Relaxed point defects in NaAlSe2 (I4/mcm)

Each is one defect in a periodic cell, named by the atoms that it adds and removes. Nearby atoms may have rearranged, and its site needn't be the most stable one. Unless it was free, the lattice is the bulk crystal's, which may come from another functional.

One Se vacancy (Al12Na12Se23, charge +2), relaxed in r2SCAN+rVV10:
47
Lattice="7.5674 -7.5674 0 7.5674 7.5674 0 3.7837 3.7837 9.4732" pbc="T T T"
Se 12.574 -1.373 0.002
Se 2.53 1.355 -0.001
Se 8.873 5.09 0.002
Al 11.345 -0.006 1.525
Al 3.84 0.052 1.562
Na 7.518 0.169 1.619
Na 3.961 3.725 1.621
Al 7.586 3.801 1.584
Na 11.134 3.909 1.558
Na 7.693 7.349 1.56
Al 6.933 -4.421 2.099
Se 12.704 1.356 3.045
Se 10.109 -1.249 3.136
Se 10.114 6.326 3.136
Se 8.872 -5.069 3.224
Se 6.286 -2.478 3.221
Se 5.121 1.331 3.171
Se 8.902 2.542 3.152
Se 6.326 5.117 3.152
Al 3.829 0.042 4.735
Al 11.416 0.063 4.66
Na 7.609 0.177 4.745
Na 3.964 3.823 4.748
Al 7.617 3.833 4.729
Na 11.391 3.961 4.713
Na 7.747 7.605 4.715
Al 7.631 -3.721 4.809
Se 12.636 -1.31 6.243
Se 10.038 1.282 6.238
Se 6.33 2.545 6.308
Se 13.873 2.522 6.321
Se 8.899 5.112 6.319
Se 12.679 6.32 6.314
Se 10.104 8.891 6.312
Se 8.912 -2.448 6.459
Al 10.689 -0.661 7.357
Na 11.285 3.932 7.843
Na 7.725 7.497 7.849
Na 7.339 0.123 7.896
Na 3.907 3.556 7.896
Al 7.616 3.829 7.908
Al 11.369 7.584 7.881
Al 15.11 3.755 7.956
Se 9.985 -1.369 9.468
Se 8.922 2.522 9.471
Se 13.765 5.005 9.472
Se 10.095 6.303 9.462

One Se vacancy (Al12Na12Se23, charge +1, atomic moments summing to 0.4 μB), relaxed in r2SCAN+rVV10:
47
Lattice="7.5674 -7.5674 0 7.5674 7.5674 0 3.7837 3.7837 9.4732" pbc="T T T"
Se 6.257 -5.083 0.004
Se 12.595 -1.345 0.011
Se 10.013 1.242 0.015
Se 8.883 5.103 0.009
Al 11.375 0.017 1.568
Al 3.848 0.059 1.563
Na 7.536 0.145 1.635
Na 3.931 3.743 1.633
Al 7.594 3.807 1.579
Na 11.231 3.878 1.559
Na 7.654 7.443 1.562
Al 6.939 -4.39 2.131
Se 10.045 -1.306 3.049
Se 12.711 1.337 3.133
Se 8.905 2.55 3.145
Se 6.327 5.108 3.141
Se 10.113 6.33 3.128
Se 5.12 1.331 3.181
Se 8.922 -5.04 3.251
Se 6.313 -2.403 3.256
Al 11.357 -0.018 4.625
Al 3.824 0.034 4.739
Na 7.623 0.112 4.739
Na 3.895 3.829 4.74
Al 7.608 3.823 4.723
Na 11.435 3.907 4.698
Na 7.692 7.649 4.701
Al 7.603 -3.741 4.818
Se 12.622 -1.358 6.207
Se 10.009 1.255 6.192
Se 6.328 2.537 6.309
Se 8.895 5.11 6.305
Se 12.667 6.319 6.332
Se 10.106 8.883 6.324
Se 8.893 -2.459 6.42
Se 13.85 2.5 6.375
Al 10.673 -0.69 7.324
Na 11.285 3.913 7.829
Na 7.701 7.498 7.83
Na 7.395 0.093 7.895
Na 3.88 3.612 7.896
Al 7.615 3.83 7.9
Al 11.374 7.592 7.897
Al 15.127 3.774 7.955
Se 8.928 2.534 9.465
Se 6.326 5.147 9.47
Se 10.095 6.304 9.466

One Al vacancy (Al11Na12Se24, charge -3), relaxed in r2SCAN+rVV10:
47
Lattice="7.5674 -7.5674 0 7.5674 7.5674 0 3.7837 3.7837 9.4732" pbc="T T T"
Se 5.058 -1.28 0.006
Se 2.504 1.275 0.005
Se 6.281 2.484 0.062
Se 8.862 5.071 0.086
Al 11.358 0.006 1.543
Na 12.016 3.763 1.547
Na 10.675 -3.781 1.56
Na 7.576 -0.65 1.553
Al 3.782 -0.001 1.618
Na 15.115 0.678 1.552
Al 7.566 3.776 1.63
Se 10.08 -1.274 3.129
Se 5.063 1.278 3.206
Se 12.632 1.279 3.159
Se 8.852 2.492 3.201
Se 6.279 5.066 3.197
Se 10.065 6.282 3.187
Se 8.959 -5.177 3.318
Se 6.18 -2.397 3.3
Al 7.562 -3.786 4.549
Na 7.467 -0.074 4.688
Na 3.715 3.687 4.689
Al 7.569 3.784 4.75
Na 11.42 3.875 4.679
Na 7.653 7.631 4.685
Al 11.35 -0.003 4.753
Al 11.343 7.564 4.785
Se 8.823 -2.526 6.214
Se 13.867 2.514 6.205
Se 12.639 -1.282 6.299
Se 10.07 1.288 6.296
Se 6.282 2.496 6.33
Se 8.851 5.066 6.35
Se 12.616 6.301 6.411
Se 10.088 8.831 6.42
Al 15.132 3.779 7.824
Na 11.202 -3.701 7.886
Na 7.65 -0.151 7.883
Na 15.063 0.151 7.893
Na 11.502 3.71 7.886
Al 7.564 3.78 7.908
Al 11.357 0.009 7.972
Al 11.358 7.566 8.004
Se 9.988 -1.359 9.245
Se 12.716 1.369 9.274
Se 16.423 2.511 9.452
Se 13.865 5.071 9.451

One Al vacancy (Al11Na12Se24, charge -2, atomic moments summing to 0.6 μB), relaxed in r2SCAN+rVV10:
47
Lattice="7.5674 -7.5674 0 7.5674 7.5674 0 3.7837 3.7837 9.4732" pbc="T T T"
Se 12.629 -1.283 0.007
Se 10.083 1.29 0.002
Se 6.287 2.48 0.051
Se 8.871 5.075 0.074
Na 10.761 -3.807 1.586
Na 7.536 -0.465 1.581
Al 3.785 0.001 1.609
Al 11.358 0.008 1.567
Na 15.157 0.549 1.574
Al 7.571 3.781 1.62
Na 11.931 3.797 1.562
Se 10.055 -1.289 3.109
Se 12.647 1.295 3.146
Se 5.061 1.291 3.192
Se 8.852 2.489 3.184
Se 6.282 5.071 3.181
Se 10.073 6.275 3.174
Se 8.931 -5.181 3.337
Se 6.22 -2.408 3.302
Al 7.568 -3.787 4.589
Na 7.469 -0.057 4.707
Al 11.346 -0.008 4.691
Na 3.725 3.686 4.702
Al 7.567 3.782 4.735
Na 11.401 3.865 4.684
Na 7.645 7.603 4.703
Al 11.344 7.568 4.775
Se 12.648 -1.295 6.233
Se 10.047 1.289 6.226
Se 8.835 -2.527 6.297
Se 6.281 2.496 6.32
Se 13.851 2.503 6.32
Se 8.853 5.066 6.338
Se 12.624 6.299 6.394
Se 10.092 8.831 6.416
Al 11.34 -0.005 7.801
Na 11.272 -3.77 7.899
Na 7.595 -0.089 7.898
Na 15.142 0.063 7.909
Al 7.565 3.78 7.9
Na 11.408 3.798 7.89
Al 15.14 3.784 7.877
Al 11.367 7.564 7.989
Se 10.08 -1.298 9.271
Se 12.604 1.308 9.281
Se 8.849 2.503 9.47
Se 6.288 5.068 9.47

One interstitial Se atom (Al12Na12Se25, charge -2), loosely relaxed in r2SCAN+rVV10:
49
Lattice="7.5674 -7.5674 0 7.5674 7.5674 0 3.7837 3.7837 9.4732" pbc="T T T"
Se 6.273 -4.926 0.03
Se 6.225 2.732 0.007
Se 10.079 1.041 0.085
Na 7.221 0.591 1.401
Na 10.973 -4.13 1.534
Na 11.145 3.312 1.541
Al 11.542 -0.222 1.573
Al 3.797 -0.118 1.611
Na 15.125 0.298 1.59
Al 7.679 3.89 1.591
Al 7.325 -3.32 1.674
Se 7.906 -1.375 2.951
Se 8.576 -4.899 3.112
Se 8.822 2.419 3.141
Se 9.865 6.429 3.138
Se 10.94 -1.839 3.154
Se 12.659 1.191 3.157
Se 4.944 1.34 3.167
Se 12.82 4.627 3.225
Se 6.606 5.218 3.18
Al 7.331 -3.307 4.506
Al 11.572 -0.239 4.721
Na 15.177 0.32 4.677
Na 3.476 3.453 4.742
Al 7.704 3.857 4.731
Al 11.355 7.439 4.697
Na 7.309 0.375 4.837
Na 11.107 3.302 4.818
Se 10.123 1.047 6.208
Se 13.895 2.599 6.228
Se 8.832 -2.437 6.304
Se 6.315 2.606 6.287
Se 10.097 8.805 6.285
Se 12.846 -1.341 6.407
Se 9.051 4.986 6.377
Se 12.683 6.303 6.351
Al 15.207 3.776 7.829
Na 11.419 -3.665 7.872
Na 7.761 -0.083 7.903
Al 11.452 -0.077 7.89
Na 15.172 0.189 7.867
Na 11.601 3.519 7.876
Al 7.663 3.781 7.899
Al 11.424 7.612 7.887
Se 16.667 2.584 9.331
Se 12.747 1.203 9.356
Se 12.841 8.778 9.441
Se 8.961 2.531 9.464
Se 6.303 4.963 9.471

One interstitial Se atom (Al12Na12Se25, charge -1, atomic moments summing to 0.6 μB), relaxed in r2SCAN+rVV10:
49
Lattice="7.5674 -7.5674 0 7.5674 7.5674 0 3.7837 3.7837 9.4732" pbc="T T T"
Se 6.318 -5.022 0.012
Se 10.101 1.125 0.046
Na 7.319 0.489 1.407
Al 11.539 -0.113 1.546
Na 11.09 3.48 1.511
Na 3.669 3.555 1.538
Al 3.772 -0.059 1.573
Na 15.184 0.214 1.584
Al 7.613 3.857 1.555
Al 7.436 -3.501 1.669
Se 8.717 -4.963 3.143
Se 10.669 -1.649 3.118
Se 7.887 -1.47 3.124
Se 8.815 2.468 3.142
Se 13.034 4.547 3.136
Se 6.426 5.145 3.137
Se 9.932 6.364 3.123
Se 12.687 1.212 3.17
Se 4.984 1.317 3.151
Al 7.423 -3.5 4.604
Al 11.518 -0.138 4.737
Na 15.185 0.186 4.688
Al 7.617 3.863 4.724
Al 11.327 7.506 4.704
Na 11.102 3.488 4.793
Na 3.66 3.592 4.754
Na 7.337 0.453 4.887
Se 10.101 1.126 6.242
Se 13.889 2.533 6.259
Se 6.266 2.621 6.303
Se 8.968 5.043 6.334
Se 12.679 6.296 6.289
Se 10.091 8.843 6.285
Se 8.873 -2.513 6.351
Se 12.778 -1.332 6.365
Al 11.421 7.598 7.848
Na 11.347 -3.683 7.894
Na 7.771 -0.153 7.915
Al 11.426 -0.067 7.893
Na 15.142 0.095 7.858
Na 11.561 3.577 7.868
Al 15.204 3.725 7.859
Al 7.633 3.806 7.896
Se 12.698 1.237 9.4
Se 16.595 2.498 9.385
Se 10.05 6.409 9.422
Se 12.756 8.818 9.44
Se 8.906 2.517 9.457
Se 6.311 5.048 9.463

One interstitial Na atom (Al12Na13Se24, charge +1), loosely relaxed in r2SCAN+rVV10:
49
Lattice="7.5674 -7.5674 0 7.5674 7.5674 0 3.7837 3.7837 9.4732" pbc="T T T"
Se 2.479 1.199 0.021
Se 8.978 5.05 0.004
Se 5.196 -1.197 0.061
Se 9.905 1.068 0.114
Na 6.819 0.901 1.43
Al 7.53 -3.988 1.561
Al 11.438 -0.07 1.633
Al 3.735 -0.045 1.62
Na 3.746 3.683 1.597
Na 11.276 3.661 1.595
Al 7.574 3.904 1.562
Na 7.587 7.533 1.588
Na 8.352 -1.013 1.747
Se 6.353 -2.523 3.114
Se 8.748 2.408 3.098
Se 8.808 -5.183 3.184
Se 4.917 1.34 3.243
Se 12.612 1.332 3.195
Se 6.378 5.141 3.199
Se 10.108 6.165 3.178
Se 10.384 -1.515 3.278
Al 15.143 3.742 4.748
Al 7.61 3.774 4.748
Na 11.394 3.785 4.749
Na 7.635 7.525 4.74
Na 7.461 0.004 4.815
Al 11.452 -0.018 4.801
Na 3.915 3.735 4.8
Al 11.304 7.508 4.784
Se 10.066 1.23 6.315
Se 6.332 2.487 6.331
Se 13.833 2.457 6.311
Se 8.909 5.049 6.335
Se 12.64 6.272 6.349
Se 10.078 8.906 6.292
Se 8.778 -2.489 6.352
Se 12.681 -1.36 6.352
Na 15.108 0.01 7.849
Na 11.417 3.57 7.846
Na 11.319 -3.777 7.904
Al 11.292 -0.14 7.863
Na 7.589 0.048 7.889
Al 7.619 3.784 7.915
Al 15.086 3.754 7.923
Al 11.406 7.67 7.853
Se 9.934 -1.343 9.439
Se 12.73 0.958 9.422
Se 9.905 6.633 9.376
Se 16.473 2.538 9.459

One interstitial Al atom (Al13Na12Se24, charge +3), loosely relaxed in r2SCAN+rVV10:
49
Lattice="7.5674 -7.5674 0 7.5674 7.5674 0 3.7837 3.7837 9.4732" pbc="T T T"
Se 5.071 -1.318 0.041
Se 2.471 1.276 0.041
Se 8.768 -2.599 0.196
Al 7.117 -4.245 1.543
Al 11.445 0.088 1.466
Na 7.383 0.339 1.519
Na 4.124 3.587 1.519
Na 11.044 3.827 1.541
Na 7.609 7.249 1.541
Al 3.777 -0.014 1.587
Al 7.564 3.775 1.579
Al 8.779 -2.58 2.566
Se 6.411 -2.472 3.146
Se 12.737 1.374 3.088
Se 8.887 -4.947 3.151
Se 5.071 1.279 3.176
Se 8.858 2.494 3.173
Se 6.277 5.065 3.172
Se 10.063 6.273 3.162
Se 10.287 -1.057 3.273
Al 11.355 7.563 4.745
Na 7.557 0.254 4.814
Na 4.035 3.758 4.813
Al 7.578 3.792 4.761
Na 11.141 3.918 4.803
Na 7.707 7.355 4.803
Al 15.056 3.703 4.893
Al 11.655 0.294 4.959
Se 8.836 -2.518 6.293
Se 13.772 2.414 6.342
Se 6.288 2.499 6.332
Se 12.651 6.264 6.287
Se 10.054 8.86 6.285
Se 12.72 -1.239 6.411
Se 10.123 1.367 6.406
Se 8.847 5.062 6.372
Al 11.352 7.563 7.848
Al 11.282 -0.072 7.915
Na 7.397 0.025 7.892
Na 3.814 3.619 7.892
Al 15.109 3.749 7.892
Al 7.559 3.767 7.945
Na 11.288 3.851 7.901
Na 7.637 7.497 7.905
Se 9.872 -1.474 9.24
Se 13.796 5.027 9.449
Se 10.074 6.284 9.426
Se 16.387 2.44 9.45
Se 12.624 8.838 9.461

One interstitial Al atom (Al13Na12Se24, charge +2, atomic moments summing to 0.5 μB), relaxed in r2SCAN+rVV10:
49
Lattice="7.5674 -7.5674 0 7.5674 7.5674 0 3.7837 3.7837 9.4732" pbc="T T T"
Se 5.096 -1.281 0.047
Se 2.511 1.308 0.05
Al 11.378 0.018 1.514
Na 7.468 0.343 1.521
Na 4.123 3.661 1.525
Na 11.04 3.911 1.521
Na 7.678 7.245 1.54
Al 3.807 0.015 1.594
Al 7.58 3.792 1.573
Al 6.591 -4.77 2.078
Al 8.596 -2.745 2.116
Se 8.833 -4.99 3.071
Se 6.347 -2.536 3.076
Se 10.118 -1.221 3.197
Se 5.101 1.296 3.191
Se 12.661 1.263 3.188
Se 8.881 2.522 3.17
Se 6.294 5.075 3.171
Se 10.083 6.299 3.172
Al 3.807 0.012 4.753
Na 7.621 0.224 4.807
Na 4.008 3.809 4.815
Al 7.594 3.805 4.767
Na 11.18 3.816 4.811
Na 7.604 7.395 4.814
Al 15.16 3.804 4.854
Al 11.396 0.026 4.998
Se 8.885 -2.471 6.325
Se 6.311 2.515 6.337
Se 13.854 2.489 6.279
Se 12.67 6.279 6.293
Se 10.071 8.881 6.287
Se 8.869 5.087 6.361
Se 12.685 -1.305 6.468
Se 10.064 1.335 6.451
Al 11.369 7.582 7.843
Na 7.534 0.032 7.899
Na 3.819 3.752 7.913
Al 7.587 3.798 7.948
Na 11.361 3.836 7.902
Al 15.145 3.785 7.893
Na 7.617 7.573 7.906
Al 11.371 0.021 7.998
Se 9.967 -1.37 9.303
Se 12.757 1.414 9.34
Se 10.092 6.301 9.427
Se 12.638 8.858 9.45
Se 16.44 2.493 9.465
Se 13.858 5.087 9.466

Se in place of one Na atom (Al12Na11Se25, charge +1), relaxed in r2SCAN+rVV10:
48
Lattice="7.5674 -7.5674 0 7.5674 7.5674 0 3.7837 3.7837 9.4732" pbc="T T T"
Al 7.399 -3.807 1.413
Al 11.279 -0.136 1.418
Al 3.848 0.103 1.427
Al 7.725 3.771 1.411
Na 11.348 3.76 1.372
Na 7.556 -0.043 1.454
Na 11.251 -3.829 1.865
Se 7.539 7.516 2.823
Se 8.689 -5.129 3.01
Se 6.158 -2.539 3.035
Se 12.686 1.122 2.981
Se 8.99 2.537 3.044
Se 6.429 5.103 3.007
Se 10.038 6.409 2.998
Se 10.035 -1.336 3.087
Se 5.107 1.338 3.077
Na 7.584 0.022 4.623
Al 15 3.778 4.649
Al 11.377 -0.092 4.666
Al 3.788 0.1 4.661
Al 7.73 3.805 4.656
Na 11.36 3.822 4.686
Na 11.361 -3.752 5.415
Na 15.171 0.062 5.497
Se 10.098 1.288 6.149
Se 8.758 -2.511 6.183
Se 6.385 2.522 6.153
Se 13.742 2.492 6.219
Se 12.643 6.303 6.155
Se 12.672 -1.291 6.269
Se 8.952 5.099 6.254
Se 10.089 8.896 6.261
Na 7.564 0.023 7.722
Al 11.326 0.018 7.78
Al 15.097 3.746 7.779
Al 7.595 3.817 7.784
Na 11.351 3.81 7.816
Al 11.405 7.57 7.778
Na 7.576 7.519 8.299
Na 11.32 -3.786 9.219
Se 9.913 -1.232 9.269
Se 16.334 2.383 9.337
Se 12.776 8.814 9.318
Se 12.578 1.262 9.431
Se 8.881 2.543 9.367
Se 13.817 5.015 9.375
Se 6.337 5.144 9.354
Se 10.147 6.289 9.381

Se in place of one Na atom (Al12Na11Se25, charge +3), relaxed in r2SCAN+rVV10:
48
Lattice="7.5674 -7.5674 0 7.5674 7.5674 0 3.7837 3.7837 9.4732" pbc="T T T"
Se 8.905 -2.461 0.036
Se 8.578 5.244 0.134
Se 12.302 -1.439 0.152
Al 3.73 0.025 1.544
Al 7.613 3.477 1.502
Al 7.597 -3.825 1.598
Se 14.278 -0.835 1.556
Na 7.325 -0.208 1.573
Na 3.587 3.553 1.58
Na 11.476 3.878 1.578
Al 11.007 0.057 1.654
Se 12.761 1.032 3.025
Se 6.168 4.799 3.032
Se 5.078 1.334 3.117
Se 9.003 2.493 3.138
Se 8.886 -5.051 3.187
Se 6.251 -2.548 3.159
Se 9.918 -1.271 3.243
Se 10.064 6.341 3.181
Na 7.803 7.743 4.621
Al 7.621 -3.742 4.741
Na 7.535 0.084 4.711
Na 11.185 -3.851 4.839
Al 11.365 -0.085 4.757
Al 3.793 0.1 4.758
Al 7.821 3.752 4.791
Na 11.493 4.048 4.826
Se 6.315 2.58 6.202
Se 12.722 -1.301 6.275
Se 10.211 1.361 6.265
Se 13.889 2.539 6.332
Se 8.973 5.102 6.327
Se 12.736 6.462 6.349
Se 10.029 8.93 6.345
Se 8.906 -2.434 6.351
Na 7.842 0.059 7.81
Al 15.066 3.969 7.817
Na 7.529 7.42 7.771
Al 11.455 0.028 7.854
Na 11.38 3.723 7.918
Al 7.592 3.822 7.863
Al 11.276 7.603 7.856
Na 11.51 -3.509 7.972
Se 10.12 -1.257 9.419
Se 8.769 2.449 9.448
Se 6.297 5.099 9.415
Se 10.083 6.165 9.366
Se 13.822 5.199 9.454

Se in place of one Na atom (Al12Na11Se25, charge -1), relaxed in r2SCAN+rVV10:
48
Lattice="7.5674 -7.5674 0 7.5674 7.5674 0 3.7837 3.7837 9.4732" pbc="T T T"
Na 7.589 7.562 0.37
Al 3.963 0.123 1.405
Na 11.336 3.67 1.445
Al 7.523 -3.766 1.498
Al 11.306 -0.01 1.495
Na 7.63 0.114 1.477
Al 7.589 3.961 1.516
Na 11.008 -3.773 1.618
Se 7.884 6.057 2.916
Se 10.431 6.203 2.945
Se 8.809 -5.029 3.096
Se 6.275 -2.443 3.055
Se 9.955 -1.19 3.083
Se 5.109 1.33 3.116
Se 12.554 1.331 3.05
Se 8.834 2.576 3.058
Se 5.714 4.592 3.115
Al 11.318 0.039 4.644
Na 7.594 0.128 4.625
Na 11.314 3.733 4.639
Al 7.521 3.888 4.6
Al 7.563 -3.673 4.65
Al 3.838 0.029 4.663
Na 14.894 0.491 4.684
Na 3.789 3.78 5.389
Se 12.676 -1.185 6.206
Se 10.071 1.327 6.236
Se 6.376 2.466 6.223
Se 13.806 2.621 6.232
Se 8.86 5.101 6.216
Se 12.654 6.266 6.196
Se 10.039 8.799 6.199
Se 8.834 -2.438 6.271
Na 7.592 0.009 7.759
Al 11.36 0.029 7.799
Al 7.615 3.792 7.773
Al 15.154 3.805 7.833
Na 11.338 3.875 7.804
Al 11.395 7.564 7.775
Na 7.681 7.493 7.858
Se 8.989 2.592 9.338
Se 12.789 8.765 9.269
Se 10.015 -1.217 9.356
Se 12.628 1.297 9.409
Se 16.346 2.441 9.406
Se 6.373 5.124 9.37
Se 13.832 5.073 9.382
Se 10.127 6.351 9.393

Se in place of one Na atom (Al12Na11Se25, charge -3), relaxed in r2SCAN+rVV10:
48
Lattice="7.5674 -7.5674 0 7.5674 7.5674 0 3.7837 3.7837 9.4732" pbc="T T T"
Se 5.215 -1.175 0.03
Se 2.588 1.32 0.018
Se 10.392 1.209 0.117
Se 6.385 2.695 0.121
Se 14.511 -0.587 1.473
Al 12.032 -0.201 1.505
Na 11.304 -3.82 1.557
Al 7.545 -3.737 1.561
Al 3.85 0.012 1.595
Na 7.911 0.374 1.58
Na 11.351 3.753 1.586
Al 7.399 4.488 1.615
Se 10.238 -1.232 3.021
Se 8.855 -4.995 3.147
Se 6.353 -2.382 3.136
Se 8.79 2.814 3.055
Se 10.179 6.234 3.135
Se 5.156 1.223 3.2
Se 12.464 1.551 3.282
Se 5.849 4.761 3.555
Na 15.02 0.065 4.113
Al 7.521 -3.747 4.698
Al 3.864 -0.079 4.729
Na 7.63 -0.053 4.718
Al 11.322 0.06 4.705
Na 11.149 3.781 4.722
Al 7.486 3.695 4.805
Na 11.16 -3.887 4.907
Se 13.643 2.614 6.175
Se 8.84 -2.578 6.339
Se 9.933 1.273 6.276
Se 8.818 5.06 6.321
Se 10.139 8.781 6.251
Se 12.523 -1.226 6.379
Se 6.366 2.376 6.435
Se 12.648 6.196 6.35
Na 7.431 7.327 7.651
Al 15.007 3.661 7.829
Na 7.57 -0.206 7.905
Al 11.243 0.085 7.908
Al 7.617 3.759 7.944
Na 11.333 3.887 7.917
Al 11.439 7.589 7.921
Na 3.897 3.733 8.344
Se 15.995 1.955 9.042
Se 12.956 8.7 9.366
Se 9.993 -1.183 9.472
Se 12.543 1.356 9.457

Se in place of one Na atom (Al12Na11Se25, charge -2, atomic moments summing to 0.7 μB), loosely relaxed in r2SCAN+rVV10:
48
Lattice="7.5674 -7.5674 0 7.5674 7.5674 0 3.7837 3.7837 9.4732" pbc="T T T"
Na 7.618 7.575 0.173
Al 7.565 -3.789 1.52
Al 3.999 -0.037 1.463
Al 11.324 -0.004 1.512
Na 7.619 0.22 1.499
Na 11.265 3.652 1.457
Na 11.018 -3.932 1.592
Al 7.482 4.127 1.56
Se 7.548 6.252 2.67
Se 8.756 2.683 3.048
Se 10.482 6.081 2.979
Se 8.838 -5.067 3.108
Se 6.344 -2.469 3.068
Se 9.916 -1.134 3.084
Se 5.21 1.188 3.104
Se 12.533 1.375 3.07
Se 5.417 4.471 3.27
Al 7.38 3.987 4.544
Al 3.908 -0.097 4.621
Al 11.334 0.032 4.643
Na 7.647 0.211 4.619
Na 11.271 3.72 4.615
Al 7.616 -3.693 4.651
Na 14.995 0.424 4.711
Na 3.799 3.727 5.503
Se 10.109 8.753 6.149
Se 12.667 -1.174 6.245
Se 10.098 1.355 6.232
Se 6.413 2.463 6.241
Se 13.841 2.592 6.218
Se 8.779 5.167 6.16
Se 8.864 -2.438 6.281
Se 12.689 6.218 6.253
Na 7.602 0.063 7.767
Al 11.368 0.061 7.818
Al 7.643 3.804 7.765
Al 15.149 3.811 7.824
Na 11.356 3.93 7.786
Al 11.433 7.577 7.785
Na 7.693 7.5 7.868
Se 9.066 2.595 9.287
Se 12.832 8.76 9.267
Se 10.022 -1.195 9.367
Se 12.676 1.273 9.431
Se 16.342 2.468 9.39
Se 6.427 5.059 9.428
Se 13.841 5.074 9.391
Se 10.096 6.45 9.418

Se in place of one Na atom (Al12Na11Se25, charge -4, atomic moments summing to 0.4 μB), relaxed in r2SCAN+rVV10:
48
Lattice="7.5674 -7.5674 0 7.5674 7.5674 0 3.7837 3.7837 9.4732" pbc="T T T"
Se 6.161 -4.92 0.048
Se 5.213 -1.154 0.011
Se 2.599 1.336 -0.001
Se 8.755 -2.4 0.074
Se 10.369 1.181 0.113
Se 6.466 2.716 0.117
Se 14.473 -0.448 1.317
Al 12.026 -0.202 1.506
Al 7.5 -3.71 1.607
Al 3.823 -0.009 1.574
Na 7.913 0.297 1.597
Na 11.069 3.623 1.625
Na 3.833 3.692 1.589
Al 7.463 4.711 1.575
Se 10.274 -1.26 3.047
Se 10.146 6.196 3.114
Se 8.819 -4.997 3.173
Se 6.329 -2.346 3.186
Se 5.097 1.252 3.167
Se 12.491 1.537 3.318
Se 8.871 2.445 3.271
Se 5.862 4.816 3.552
Na 15.024 -0.064 4.013
Al 3.851 -0.088 4.703
Na 7.67 0.065 4.701
Al 11.298 0.085 4.74
Al 7.508 3.649 4.701
Al 15.067 3.831 4.726
Na 11.117 3.722 4.767
Na 11.156 -3.863 4.88
Se 13.617 2.622 6.196
Se 8.815 5.046 6.269
Se 12.663 6.205 6.311
Se 10.153 8.773 6.251
Se 8.85 -2.604 6.377
Se 12.513 -1.203 6.426
Se 9.954 1.274 6.367
Se 6.337 2.417 6.384
Na 7.497 7.281 7.61
Al 15.004 3.625 7.85
Na 7.617 -0.168 7.882
Al 7.613 3.76 7.9
Al 11.49 7.595 7.909
Al 11.259 0.106 7.989
Na 11.295 4.013 7.97
Na 3.986 3.77 8.212
Se 15.94 1.891 9.062
Se 13.041 8.768 9.242

Se in place of one Al atom (Al11Na12Se25, charge +3), relaxed in r2SCAN+rVV10:
48
Lattice="7.5674 -7.5674 0 7.5674 7.5674 0 3.7837 3.7837 9.4732" pbc="T T T"
Se 8.938 5.014 0.04
Se 2.447 1.329 0.091
Se 7.6 -3.963 1.467
Al 3.801 0.007 1.591
Al 11.337 0.017 1.595
Na 7.498 0.142 1.574
Na 3.907 3.772 1.618
Al 7.545 3.802 1.634
Na 11.211 3.805 1.567
Na 7.626 7.406 1.616
Se 6.405 -2.628 3.064
Se 10.013 -1.278 3.09
Se 12.645 1.348 3.081
Se 6.262 5.11 3.149
Se 10.133 6.223 3.146
Se 5.128 1.273 3.161
Se 8.833 2.526 3.187
Se 9.071 -5.289 3.834
Al 11.34 0.024 4.634
Al 3.797 0.008 4.686
Na 7.605 0.175 4.72
Na 11.212 3.78 4.713
Al 7.554 3.829 4.761
Na 3.932 3.92 4.758
Na 7.432 7.426 4.755
Al 15.117 3.783 4.929
Se 9.913 9.029 5.942
Se 12.617 -1.265 6.233
Se 10.035 1.353 6.175
Se 12.686 6.259 6.172
Se 6.24 2.545 6.321
Se 8.812 -2.356 6.438
Se 13.746 2.501 6.41
Se 8.818 5.133 6.357
Al 11.303 0.05 7.671
Na 7.638 0.327 7.811
Na 11.068 3.667 7.814
Na 3.824 3.612 7.871
Al 7.506 3.847 7.92
Al 15.071 3.818 7.897
Na 7.718 7.551 7.864
Al 12.097 6.825 8.385
Se 9.948 -1.232 9.243
Se 12.514 1.28 9.43
Se 16.358 2.543 9.446
Se 13.738 5.091 9.426
Se 8.842 2.527 9.458
Se 10.093 6.249 9.47

Se in place of one Al atom (Al11Na12Se25, charge +2, atomic moments summing to 0.7 μB), relaxed in r2SCAN+rVV10:
48
Lattice="7.5674 -7.5674 0 7.5674 7.5674 0 3.7837 3.7837 9.4732" pbc="T T T"
Se 8.822 -2.531 0.023
Se 12.637 -1.317 0.063
Se 10.043 1.284 0.053
Al 3.793 0.004 1.53
Al 7.564 3.781 1.527
Al 11.348 -0.001 1.621
Na 7.567 0.144 1.561
Na 3.929 3.775 1.563
Na 11.204 3.781 1.554
Na 7.569 7.418 1.555
Se 7.526 -3.835 1.668
Se 5.085 1.292 3.11
Se 8.852 2.506 3.115
Se 6.291 5.065 3.12
Se 10.065 6.264 3.077
Se 10.043 -1.3 3.168
Se 12.669 1.314 3.152
Se 8.88 -5.094 3.426
Se 6.268 -2.48 3.412
Al 3.785 -0.014 4.64
Al 11.362 0.008 4.704
Na 7.657 0.147 4.729
Na 11.225 3.706 4.723
Al 7.575 3.787 4.704
Na 3.929 3.858 4.73
Na 7.494 7.436 4.728
Al 15.124 3.773 5.004
Se 12.651 6.259 6.198
Se 10.051 8.862 6.183
Se 12.662 -1.284 6.276
Se 10.075 1.315 6.276
Se 6.293 2.499 6.278
Se 8.852 5.07 6.298
Se 8.902 -2.461 6.512
Se 13.825 2.453 6.501
Al 11.356 0.003 7.781
Al 11.357 7.57 7.814
Na 7.468 0.09 7.861
Na 3.881 3.684 7.859
Al 7.57 3.782 7.882
Na 11.268 3.891 7.859
Na 7.671 7.485 7.862
Al 15.136 3.771 8.026
Se 10.021 -1.335 9.31
Se 10.069 6.29 9.38
Se 12.63 8.848 9.402
Se 8.88 2.487 9.462
Se 6.268 5.083 9.465
